Relaxed structures from a DFT study of these cases:
- bulk tetragonal (P4mm) BaTiO3; at -1% biaxial strain in its (001) plane
- bulk fcc Pt; stress-free
- a shorted capacitor of tetragonal (P4mm) BaTiO3 (001) between Pt(001) electrodes; 17 cation planes thick, ending in TiO2, at -1% biaxial strain, fcc Pt strained to fit the film, abrupt single-domain model

They can include metastable forms, forms that only their symmetry keeps from distorting, and reference structures, such as a clean host or a free molecule. Many lattices were held, and may come from another functional. Learned potentials proposed many of the starting structures, and made any amorphous part.

The film's bulk crystal (BaTiO3), relaxed in r2SCAN+rVV10 with the lattice of its (001) plane held:
{"group": "P4mm", "cell": {"a": 3.926, "c": 4.118}, "sites": [["Ba", "1a", 0, 0, 0.0027], ["O", "1b", 0.5, 0.5, 0.9651], ["O", "2c", 0, 0.5, 0.4806], ["Ti", "1b", 0.5, 0.5, 0.5211]]}

A periodic stack of film and electrode (8 Ba, 26 O, 10 Pt and 9 Ti atoms), relaxed in r2SCAN+rVV10 with its third lattice vector free:
53
Lattice="3.9256 0 0 0 3.9256 0 0 0 44.8178" pbc="T T T"
Ba 0 0 0.008
O 1.963 0 1.976
O 0 1.963 1.976
Ti 1.963 1.963 2.109
O 1.963 1.963 3.963
Ba 0 0 4.084
O 1.963 0 6.063
O 0 1.963 6.063
Ti 1.963 1.963 6.199
O 1.963 1.963 8.053
Ba 0 0 8.172
O 1.963 0 10.154
O 0 1.963 10.154
Ti 1.963 1.963 10.291
O 1.963 1.963 12.145
Ba 0 0 12.264
O 1.963 0 14.249
O 0 1.963 14.249
Ti 1.963 1.963 14.387
O 1.963 1.963 16.241
Ba 0 0 16.361
O 1.963 0 18.348
O 0 1.963 18.348
Ti 1.963 1.963 18.486
O 1.963 1.963 20.341
Ba 0 0 20.459
O 1.963 0 22.445
O 0 1.963 22.445
Ti 1.963 1.963 22.581
O 1.963 1.963 24.44
Ba 0 0 24.55
O 1.963 0 26.529
O 0 1.963 26.529
Ti 1.963 1.963 26.656
O 1.963 1.963 28.534
Ba 0 0 28.62
O 1.963 0 30.512
O 0 1.963 30.512
Ti 1.963 1.963 30.667
Pt 1.963 0 32.678
Pt 0 1.963 32.678
Pt 0 0 34.724
Pt 1.963 1.963 34.684
Pt 1.963 0 36.678
Pt 0 1.963 36.678
Pt 0 0 38.636
Pt 1.963 1.963 38.669
Pt 1.963 0 40.67
Pt 0 1.963 40.67
O 1.963 0 42.782
O 0 1.963 42.782
Ti 1.963 1.963 42.83
O 1.963 1.963 44.7
